Relaxed crystal structures

GdBiO2Br2 (P4mm), relaxed in r2SCAN+rVV10:
{"group": "P4mm", "cell": {"a": 3.905, "c": 8.024}, "sites": [["Gd", "1a", 0, 0, 0], ["Bi", "1b", 0.5, 0.5, 0.3], ["O", "2c", 0.5, 0, 0.1478], ["Br", "1a", 0, 0, 0.5027], ["Br", "1b", 0.5, 0.5, 0.8128]]}

GdWO4Br (C2/m), relaxed in r2SCAN+rVV10:
{"group": "C2/m", "cell": {"a": 10.548, "b": 7.276, "c": 6.931, "beta": 107.06}, "sites": [["Gd", "4i", 0.2303, 0, 0.1193], ["W", "4i", 0.1345, 0.5, 0.2645], ["Br", "4i", 0.9888, 0, 0.2483], ["O", "8j", 0.1965, 0.311, 0.1525], ["O", "4i", 0.3017, 0, 0.4709], ["O", "4i", 0.0405, 0.5, 0.8053]]}

GdReO4Br2 (I-4m2), relaxed in r2SCAN+rVV10:
{"group": "I-4m2", "cell": {"a": 5.51, "c": 11.914}, "sites": [["Gd", "2a", 0, 0, 0], ["Re", "2c", 0, 0.5, 0.25], ["O", "8i", 0.2464, 0, 0.8346], ["Br", "4f", 0, 0.5, 0.5789]]}

GdReO4I2 (I-4m2), relaxed in r2SCAN+rVV10:
{"group": "I-4m2", "cell": {"a": 5.748, "c": 11.921}, "sites": [["Gd", "2a", 0, 0, 0], ["Re", "2c", 0, 0.5, 0.25], ["O", "8i", 0.2558, 0, 0.8348], ["I", "4f", 0, 0.5, 0.5899]]}

GdReO4Br2 (Cmcm), relaxed in r2SCAN+rVV10:
{"group": "Cmcm", "cell": {"a": 7.436, "b": 15.89, "c": 7.425}, "sites": [["Gd", "4c", 0, 0.3358, 0.25], ["Re", "4c", 0, 0.7537, 0.25], ["Br", "4c", 0, 0.5022, 0.25], ["Br", "4c", 0, 0.1594, 0.25], ["O", "8g", 0.3116, 0.3173, 0.25], ["O", "8f", 0, 0.3099, 0.5619]]}

GdTcO4Br2 (I-4m2), relaxed in r2SCAN+rVV10:
{"group": "I-4m2", "cell": {"a": 5.494, "c": 11.864}, "sites": [["Gd", "2a", 0, 0, 0], ["Tc", "2c", 0, 0.5, 0.25], ["O", "8i", 0.2482, 0, 0.8346], ["Br", "4f", 0, 0.5, 0.5794]]}

KBa2GdO4 (P-421c), relaxed in r2SCAN+rVV10:
{"group": "P-42_1c", "cell": {"a": 6.436, "c": 8.083}, "sites": [["Gd", "2a", 0, 0, 0], ["K", "2b", 0, 0, 0.5], ["Ba", "4d", 0, 0.5, 0.1925], ["O", "8e", 0.2448, 0.1814, 0.118]]}

GdTcO4I2 (I-4m2), relaxed in r2SCAN+rVV10:
{"group": "I-4m2", "cell": {"a": 5.742, "c": 11.825}, "sites": [["Gd", "2a", 0, 0, 0], ["Tc", "2c", 0, 0.5, 0.25], ["O", "8i", 0.2579, 0, 0.8355], ["I", "4f", 0, 0.5, 0.5901]]}
